Relaxed structures: P41212 SiO2(101) on I41/amd LuPO4(110)

2 cells of SiO2(101) on 3 of LuPO4(110), with [11-1] along [1-10]; the film is strained by +3.8% and −3.3% in the plane and −0.4% along its normal. The learned potential PET-MAD placed the film on the substrate, for up to three pairs of terminations. DFT then relaxed up to 6 Å on each side of the interface, with the rest of the substrate held and the rest of the film rigid, and the same atoms of each slab alone.

The interface (24 Lu, 176 O, 24 P and 40 Si atoms), relaxed in r2SCAN+rVV10:
264
Lattice="-8.0506 5.0178 0 -0.666 -10.0357 0 0 0 53.76" pbc="T T F"
O -1.864 -8.838 7.307
O -1.921 -6.226 7.298
O -4.326 -3.821 7.307
O -4.383 -1.208 7.298
O -6.787 1.197 7.307
O -6.845 3.81 7.298
P -1.897 -7.53 8.095
P -4.359 -2.512 8.095
P -6.82 2.506 8.095
Lu -5.925 -5.02 8.313
Lu -0.336 -5.02 8.313
Lu -2.798 -0.003 8.313
O -3.171 -7.802 8.993
O -0.629 -7.252 9
O -5.632 -2.784 8.993
O -3.091 -2.234 9
O -8.094 2.234 8.993
O -5.553 2.784 9
O -4.373 -5.363 9.809
O -7.478 -4.672 9.803
O -1.889 -4.672 9.803
O -6.835 -0.345 9.809
O -1.246 -0.345 9.809
O -4.35 0.346 9.803
P -3.129 -5.018 10.642
Lu -7.153 -2.508 10.601
Lu -1.564 -2.508 10.601
P -5.59 0 10.642
P -0.001 0 10.642
Lu -4.025 2.51 10.601
O -0.869 -8.774 11.486
O -2.921 -6.281 11.484
O -3.331 -3.756 11.486
O -5.383 -1.263 11.484
O -5.793 1.262 11.486
O -7.845 3.755 11.484
O -5.709 -6.279 12.189
O -6.135 -3.759 12.188
O -0.545 -3.759 12.188
O -8.171 -1.261 12.189
O -2.582 -1.261 12.189
O -3.007 1.259 12.188
Lu -1.897 -7.527 13.039
P -5.922 -5.018 13.039
P -0.333 -5.018 13.039
Lu -4.358 -2.509 13.039
P -2.795 0 13.039
Lu -6.82 2.509 13.039
O -7.149 -5.388 13.884
O -1.56 -5.388 13.884
O -4.695 -4.648 13.884
O -4.021 -0.37 13.884
O -7.157 0.37 13.884
O -1.568 0.37 13.884
O -3.465 -7.157 14.565
O -8.38 -2.879 14.565
O -2.79 -2.879 14.565
O -5.926 -2.139 14.565
O -0.337 -2.139 14.565
O -5.252 2.139 14.565
Lu -3.128 -5.018 15.41
P -7.153 -2.509 15.41
P -1.564 -2.509 15.41
Lu -5.589 0 15.41
Lu 0 0 15.41
P -4.025 2.509 15.41
O -4.9 -6.263 16.256
O -6.944 -3.773 16.256
O -1.355 -3.773 16.256
O -7.361 -1.245 16.256
O -1.772 -1.245 16.256
O -3.817 1.245 16.256
O -1.688 -8.791 16.936
O -2.105 -6.263 16.936
O -4.15 -3.773 16.936
O -4.567 -1.245 16.936
O -6.612 1.245 16.936
O -7.028 3.773 16.936
P -1.897 -7.527 17.782
Lu -5.922 -5.018 17.782
Lu -0.333 -5.018 17.782
P -4.358 -2.509 17.782
Lu -2.795 0 17.782
P -6.82 2.509 17.782
O -3.123 -7.896 18.627
O -0.67 -7.157 18.627
O -5.585 -2.879 18.627
O -3.132 -2.139 18.627
O -8.046 2.139 18.627
O -5.593 2.879 18.627
O -4.354 -5.388 19.308
O -7.49 -4.648 19.308
O -1.901 -4.648 19.308
O -6.816 -0.37 19.308
O -1.227 -0.37 19.308
O -4.362 0.37 19.308
P -3.128 -5.018 20.154
Lu -7.153 -2.509 20.154
Lu -1.564 -2.509 20.154
P -5.589 0 20.154
P 0 0 20.154
Lu -4.025 2.509 20.154
O -0.879 -8.759 20.991
O -2.918 -6.282 21.003
O -3.337 -3.744 20.992
O -5.387 -1.269 20.998
O -5.79 1.261 21.007
O -7.842 3.751 21.007
O -2.63 -1.244 21.648
O -5.674 -6.31 21.714
O -6.148 -3.769 21.684
O -0.508 -3.776 21.7
O -8.146 -1.286 21.74
O -3.049 1.295 21.702
Lu -1.897 -7.507 22.535
P -5.913 -5.03 22.535
Lu -4.386 -2.51 22.513
P -2.8 0.013 22.507
P -8.354 -0.006 22.584
Lu -6.793 2.474 22.563
O -4.674 -4.611 23.349
O -1.55 0.397 23.299
O -7.122 -5.431 23.382
O -1.567 -5.405 23.391
O -3.995 -0.375 23.409
O -7.141 0.377 23.455
O -2.814 -2.909 23.956
O -0.291 -2.176 24.008
O -6.097 -1.985 24.025
O -3.392 -7.193 24.195
O -8.498 -2.85 24.179
O -5.197 2.024 24.231
P -1.571 -2.504 24.846
Lu -0.07 -0.029 24.824
Lu -3.131 -4.905 24.882
P -4.692 -7.378 25.001
P -7.196 -2.562 24.953
Lu -5.405 -0.175 24.982
O -1.816 -1.201 25.549
O -6.768 -3.792 25.649
O -4.928 -6.058 25.663
O -1.412 -3.772 25.669
O -7.513 -1.258 25.926
O -3.801 1.513 26.121
O -4.627 -1.612 26.325
O -1.011 -9.429 26.747
O -3.692 -4.168 27.206
O -7.295 3.205 27.366
O -1.729 -5.8 27.538
Si -4.048 -2.523 27.5
Si -8.159 -0.874 27.453
O -7.574 0.575 27.84
Si -3.805 1.798 27.786
Si -7.655 4.763 27.836
O -3.997 -6.751 28.115
O -2.646 -1.948 28.079
Si -3.167 -5.375 28.226
O -5.33 1.622 28.217
O -6.9 -4.628 28.278
Si -6.9 1.967 28.34
O -7.678 -2.031 28.455
O -2.941 0.679 28.498
O -5.132 -2.641 28.706
Si -6.626 -3.183 28.927
Si -2.199 -0.681 28.967
O -0.621 -0.409 29.093
O -3.267 -4.93 29.786
O -7.23 2.412 29.861
O -2.634 -1.096 30.442
O -6.826 -3.488 30.482
Si -3.154 -5.277 31.401
Si -6.86 2.227 31.432
O -2.818 -6.859 31.455
O -6.48 0.665 31.473
O -1.966 -4.301 31.906
Si -7.505 -3.306 31.901
Si -3.147 -0.797 31.901
O -5.658 3.226 31.906
O -1.023 -8.665 31.955
O -4.715 -1.138 31.955
O -7.219 -1.765 32.329
O -2.86 0.744 32.329
Si -2.442 -8.092 32.436
Si -6.134 -0.565 32.436
O -4.399 -5.053 32.454
O -8.091 2.474 32.454
Si -5.833 -5.624 32.901
O -6.817 -4.346 32.921
Si -1.474 -3.115 32.901
O -2.458 -1.837 32.921
O -2.352 -7.507 33.938
O -6.044 0.02 33.938
O -5.707 -6.192 34.404
O -1.349 -3.683 34.404
Si -1.904 -7.867 35.446
Si -5.596 -0.34 35.446
O -1.526 -9.437 35.46
O -5.218 -1.911 35.46
O -0.699 -6.883 35.904
Si -6.239 -5.888 35.898
Si -1.88 -3.379 35.898
O -4.391 0.643 35.904
O -3.449 -3.72 35.952
O -7.141 3.807 35.952
O -5.952 -4.347 36.326
O -1.594 -1.838 36.326
Si -4.868 -3.147 36.434
Si -0.509 -0.638 36.434
O -3.132 -7.635 36.452
O -6.824 -0.108 36.452
O -5.55 -6.928 36.918
O -1.192 -4.419 36.918
Si -8.258 -0.679 36.899
Si -3.9 1.83 36.899
O -4.778 -2.562 37.936
O -0.419 -0.053 37.936
O -8.133 -1.247 38.402
O -3.775 1.262 38.402
Si -4.329 -2.922 39.443
Si -8.022 4.605 39.443
O -3.952 -4.493 39.458
O -7.644 3.034 39.458
O -2.182 -6.302 39.95
Si -0.614 -5.961 39.895
O -7.483 -4.447 39.901
O -3.125 -1.938 39.901
O -5.874 1.225 39.95
Si -4.306 1.566 39.895
O -4.685 -6.929 40.324
O -0.327 -4.42 40.324
Si -3.601 -5.729 40.431
O -5.558 -2.69 40.449
O -1.199 -0.181 40.449
Si -7.293 1.798 40.431
Si -6.996 -3.266 40.889
O -7.969 -1.971 40.946
Si -2.637 -0.757 40.889
O -3.61 0.538 40.946
O -3.557 -5.179 41.931
O -7.249 2.348 41.931
O -6.925 -3.842 42.407
O -2.566 -1.333 42.407
Si -3.258 -5.282 43.509
Si -6.951 2.244 43.509
O -2.89 -6.919 43.731
O -6.583 0.607 43.731
O -2.012 -4.357 43.846
O -5.705 3.169 43.846
O -1.081 -8.871 43.851
Si -7.497 -3.626 43.89
O -4.773 -1.344 43.851
Si -3.139 -1.117 43.89
Si -2.561 -8.404 43.972
Si -6.254 -0.877 43.972
O -7.329 -1.991 44.219
O -2.97 0.518 44.219
O -4.566 -5.015 44.349
O -0.207 -2.506 44.349
O -6.94 -4.564 45.016
O -2.582 -2.055 45.016
Si -5.827 -5.833 45.06
Si -1.469 -3.324 45.06
O -5.541 -6.545 46.388
O -1.183 -4.036 46.388

The strained slab of P41212 SiO2(101) alone (80 O and 40 Si atoms), relaxed in r2SCAN+rVV10:
120
Lattice="-8.0506 5.0178 0 -0.666 -10.0357 0 0 0 33.6" pbc="T T F"
O -1.339 -9.274 7.013
O -5.011 -1.714 7
O -3.527 -4.009 7.795
O -7.201 3.507 7.801
Si -8.449 -4.945 8.014
Si -4.099 -2.42 8.012
O -4.127 -6.565 8.35
O -7.028 -4.177 8.422
O -2.674 -1.66 8.423
O -7.806 0.95 8.352
O -1.718 -5.8 8.578
Si -8.234 -0.523 8.622
O -5.397 1.708 8.594
Si -3.867 1.991 8.625
Si -3.253 -5.222 8.754
Si -6.932 2.291 8.759
O -7.334 -1.619 9.215
O -2.945 0.909 9.213
Si -6.495 -3.061 9.421
O -4.941 -2.705 9.448
Si -2.13 -0.549 9.421
O -0.571 -0.215 9.451
O -3.489 -4.972 10.331
O -7.179 2.547 10.332
O -6.9 -3.561 10.902
O -2.545 -1.046 10.901
O -2.806 -6.864 11.906
Si -3.167 -5.287 11.885
O -6.498 0.661 11.908
Si -6.859 2.238 11.887
O -1.02 -8.671 12.405
O -1.963 -4.308 12.356
Si -7.503 -3.313 12.35
O -4.713 -1.144 12.405
Si -3.144 -0.804 12.35
O -5.655 3.219 12.356
O -7.216 -1.772 12.779
O -2.858 0.737 12.779
Si -2.439 -8.098 12.886
O -4.396 -5.059 12.904
Si -6.132 -0.572 12.886
O -8.088 2.468 12.904
Si -5.83 -5.63 13.351
O -6.814 -4.353 13.371
Si -1.472 -3.121 13.351
O -2.456 -1.844 13.371
O -2.349 -7.513 14.389
O -6.042 0.014 14.389
O -5.705 -6.199 14.854
O -1.347 -3.69 14.854
O -1.523 -9.444 15.91
Si -1.901 -7.874 15.896
O -5.216 -1.917 15.91
Si -5.594 -0.347 15.896
Si -6.236 -5.895 16.348
Si -1.878 -3.386 16.348
O -0.697 -6.89 16.354
O -3.446 -3.726 16.402
O -4.389 0.637 16.354
O -7.138 3.8 16.402
O -5.949 -4.354 16.776
O -1.591 -1.845 16.776
O -3.13 -7.641 16.901
Si -4.865 -3.153 16.884
Si -0.507 -0.644 16.884
O -6.822 -0.114 16.901
Si -8.256 -0.685 17.349
Si -3.898 1.823 17.349
O -5.548 -6.935 17.368
O -1.189 -4.426 17.368
O -4.775 -2.568 18.386
O -0.417 -0.06 18.386
O -8.131 -1.254 18.852
O -3.772 1.255 18.852
O -3.949 -4.499 19.908
Si -4.327 -2.929 19.893
O -7.641 3.028 19.908
Si -8.019 4.598 19.893
Si -0.611 -5.968 20.345
Si -4.303 1.559 20.345
O -2.179 -6.308 20.399
O -7.481 -4.454 20.351
O -3.122 -1.945 20.351
O -5.872 1.218 20.399
O -4.683 -6.936 20.774
O -0.325 -4.427 20.774
Si -3.599 -5.735 20.881
O -5.555 -2.696 20.899
O -1.197 -0.187 20.899
Si -7.291 1.791 20.881
Si -6.993 -3.273 21.34
Si -2.635 -0.764 21.34
O -7.966 -1.977 21.396
O -3.608 0.532 21.396
O -3.555 -5.185 22.381
O -7.247 2.341 22.381
O -6.922 -3.849 22.857
O -2.564 -1.34 22.857
Si -3.256 -5.289 23.959
Si -6.948 2.238 23.959
O -2.888 -6.926 24.181
O -6.58 0.601 24.181
O -1.078 -8.878 24.301
O -2.01 -4.364 24.296
Si -7.495 -3.632 24.34
O -4.77 -1.351 24.301
Si -3.136 -1.123 24.34
O -5.702 3.163 24.296
Si -2.559 -8.411 24.422
Si -6.251 -0.884 24.422
O -7.326 -1.997 24.669
O -2.968 0.512 24.669
O -4.563 -5.021 24.799
O -0.205 -2.512 24.799
Si -5.825 -5.84 25.51
O -6.938 -4.57 25.466
Si -1.466 -3.331 25.51
O -2.579 -2.061 25.466
O -5.539 -6.551 26.838
O -1.181 -4.042 26.838
